Relaxed surfaces of CaFe2As2 (P-3m1)

Miller indices refer to the conventional cell with roughly a = 4.0 Å, c = 7.2 Å. A slab's termination, or an adsorbate's site, needn't be the most stable one. Unless it was free, the lattice is the bulk crystal's, which may come from another functional.

A (01-11) slab (32 As, 16 Ca and 32 Fe atoms), relaxed in r2SCAN:
80
Lattice="7.9961 0 0 0 15.6332 0 0 0 26.2013" pbc="T T F"
As 2.105 6.969 8.384
As 6.103 6.969 8.384
As 3.892 14.785 8.384
As 7.89 14.785 8.384
Ca 1.947 1.393 8.474
Ca 5.945 1.393 8.474
Ca 0.052 9.21 8.474
Ca 4.05 9.21 8.474
As 3.965 3.609 8.634
As 7.963 3.609 8.634
As 2.033 11.426 8.634
As 6.031 11.426 8.634
Fe 1.951 4.717 9.26
Fe 5.949 4.717 9.26
Fe 0.048 12.534 9.26
Fe 4.046 12.534 9.26
Fe 0.013 6.108 9.829
Fe 4.011 6.108 9.829
Fe 1.986 13.924 9.829
Fe 5.984 13.924 9.829
Fe 1.892 7.315 10.775
Fe 5.89 7.315 10.775
Fe 0.107 15.131 10.775
Fe 4.105 15.131 10.775
As 2.086 0.75 11.378
As 6.084 0.75 11.378
As 3.911 8.567 11.378
As 7.909 8.567 11.378
Ca 0.05 2.911 11.544
Ca 4.048 2.911 11.544
Ca 1.949 10.728 11.544
Ca 5.947 10.728 11.544
As 2.042 5.068 11.749
As 6.04 5.068 11.749
As 3.955 12.884 11.749
As 7.953 12.884 11.749
Fe 0.01 6.335 12.365
Fe 4.008 6.335 12.365
Fe 1.989 14.152 12.365
Fe 5.987 14.152 12.365
Fe 1.989 0.875 13.837
Fe 5.987 0.875 13.837
Fe 0.01 8.692 13.837
Fe 4.008 8.692 13.837
As 3.955 2.143 14.452
As 7.953 2.143 14.452
As 2.042 9.959 14.452
As 6.04 9.959 14.452
Ca 1.949 4.3 14.658
Ca 5.947 4.3 14.658
Ca 0.05 12.116 14.658
Ca 4.048 12.116 14.658
As 3.911 6.461 14.824
As 7.909 6.461 14.824
As 2.086 14.277 14.824
As 6.084 14.277 14.824
Fe 1.892 7.712 15.426
Fe 5.89 7.712 15.426
Fe 0.107 15.529 15.426
Fe 4.105 15.529 15.426
Fe 1.986 1.103 16.373
Fe 5.984 1.103 16.373
Fe 0.013 8.919 16.373
Fe 4.011 8.919 16.373
Fe 0.048 2.493 16.941
Fe 4.046 2.493 16.941
Fe 1.951 10.31 16.941
Fe 5.949 10.31 16.941
As 2.033 3.601 17.567
As 6.031 3.601 17.567
As 3.965 11.418 17.567
As 7.963 11.418 17.567
Ca 0.052 5.817 17.727
Ca 4.05 5.817 17.727
Ca 1.947 13.634 17.727
Ca 5.945 13.634 17.727
As 3.892 0.242 17.817
As 7.89 0.242 17.817
As 2.105 8.058 17.817
As 6.103 8.058 17.817

A (10-10) slab (32 As, 16 Ca and 32 Fe atoms, net moment 0.3 μB), relaxed in r2SCAN:
80
Lattice="7.1013 0 0 0 15.9922 0 0 0 28.799" pbc="T T F"
Ca 0.265 1.038 7.837
Ca 0.253 5.383 7.836
As 5.614 3.202 8.506
As 5.404 7.191 8.722
As 5.243 11.169 8.741
As 5.438 15.194 8.709
Fe 4.735 1.24 9.683
Fe 4.734 5.109 9.687
Fe 4.715 13.178 9.712
Fe 4.709 9.172 9.751
As 2.301 1.303 9.85
As 2.305 5.284 9.853
As 2.341 9.31 9.913
As 2.344 13.358 9.921
Fe 3.742 7.209 10.826
Ca 0.273 11.28 10.755
Fe 3.726 15.251 10.812
Fe 3.69 3.228 10.888
Ca 0.296 7.301 10.945
Fe 3.684 11.25 10.853
Ca 0.278 3.24 10.962
Ca 0.275 15.224 10.978
As 5.452 1.282 12.103
As 5.47 5.238 12.085
As 5.495 9.285 12.088
As 5.471 13.246 12.085
Fe 2.982 1.111 12.222
Fe 2.988 5.115 12.216
Fe 3.045 9.085 12.205
Fe 3.017 13.134 12.24
Fe 4.543 3.244 13.238
Fe 4.586 7.225 13.184
As 2.13 11.123 13.235
Fe 4.58 11.228 13.226
Fe 4.562 15.226 13.192
As 2.091 3.126 13.301
As 2.126 7.125 13.306
As 2.108 15.13 13.326
Ca 0.225 1.152 14.417
Ca 0.245 5.129 14.415
Ca 0.283 9.148 14.382
Ca 0.263 13.125 14.384
As 5.501 7.134 15.473
As 5.518 11.122 15.498
As 5.483 15.121 15.493
As 5.48 3.127 15.564
Fe 3.029 3.232 15.573
Fe 3.048 7.23 15.607
Fe 3.066 11.24 15.561
Fe 3.023 15.221 15.615
Fe 4.564 1.089 16.594
Fe 4.592 5.138 16.559
Fe 4.627 9.107 16.577
Fe 4.621 13.111 16.583
As 2.114 1.289 16.711
As 2.139 5.25 16.714
As 2.158 9.278 16.696
As 2.139 13.234 16.714
Ca 0.233 7.228 17.821
Ca 0.23 11.236 17.837
Fe 3.925 3.254 17.946
Fe 3.919 11.224 17.911
Ca 0.212 15.297 17.854
Ca 0.235 3.283 18.044
Fe 3.883 7.255 17.987
Fe 3.867 15.206 17.973
As 5.268 1.314 18.886
As 5.265 5.362 18.878
As 5.309 9.299 18.949
As 5.304 13.28 18.946
Fe 2.9 1.176 19.048
Fe 2.894 5.182 19.087
Fe 2.874 9.236 19.116
Fe 2.875 13.106 19.112
As 2.366 3.173 20.058
As 2.172 7.198 20.09
As 2.205 15.187 20.077
As 1.995 11.198 20.293
Ca 0.243 9.034 20.962
Ca 0.255 13.379 20.963

A (01-12) slab (24 As, 12 Ca and 24 Fe atoms), relaxed in r2SCAN:
60
Lattice="7.9961 0 0 0 9.7733 0 0 0 30.0377" pbc="T T F"
Ca 6.691 1.887 7.716
As 0.707 0.089 8.298
As 4.615 0.098 8.274
As 6.826 6.866 9.549
As 2.842 6.888 9.588
Fe 0.845 8.078 9.855
Fe 4.842 8.118 9.86
Fe 2.761 9.633 9.888
Fe 6.793 9.547 9.997
Ca 0.885 4.78 10.148
Ca 4.83 4.794 10.167
Fe 4.92 1.233 10.366
Fe 0.882 1.296 10.39
As 2.896 2.612 10.402
As 6.869 2.697 10.463
As 0.763 9.254 12.049
As 4.763 9.257 12.059
Fe 2.799 0.928 12.219
Fe 6.792 0.912 12.236
Ca 2.76 7.084 12.576
Ca 6.757 7.069 12.56
Fe 2.741 3.485 12.808
Fe 6.735 3.523 12.824
As 0.737 4.951 13.022
As 4.72 4.953 13.031
As 2.894 1.791 14.548
As 6.89 1.8 14.542
Fe 0.899 3.24 14.731
Fe 4.892 3.243 14.739
Ca 0.88 9.44 15.027
Ca 4.878 9.438 15.045
Fe 0.894 5.861 15.332
Fe 4.897 5.864 15.341
As 2.892 7.304 15.529
As 6.892 7.313 15.524
As 0.721 4.151 17.041
As 4.735 4.153 17.049
Fe 2.736 5.582 17.247
Fe 6.739 5.619 17.264
Ca 2.759 2.035 17.511
Ca 6.758 2.02 17.496
Fe 2.794 8.192 17.835
Fe 6.797 8.176 17.852
As 0.764 9.62 18.012
As 4.761 9.624 18.022
As 2.871 6.407 19.608
As 6.894 6.492 19.67
Fe 4.88 7.808 19.681
Fe 0.921 7.871 19.706
Ca 0.831 4.31 19.904
Ca 4.883 4.324 19.924
Fe 2.795 9.33 20.074
Fe 0.844 0.986 20.212
Fe 4.842 1.026 20.216
Fe 6.759 9.244 20.184
As 2.828 2.238 20.522
As 6.84 2.216 20.483
As 0.617 9.006 21.798
As 4.705 9.015 21.773
Ca 2.693 7.217 22.356
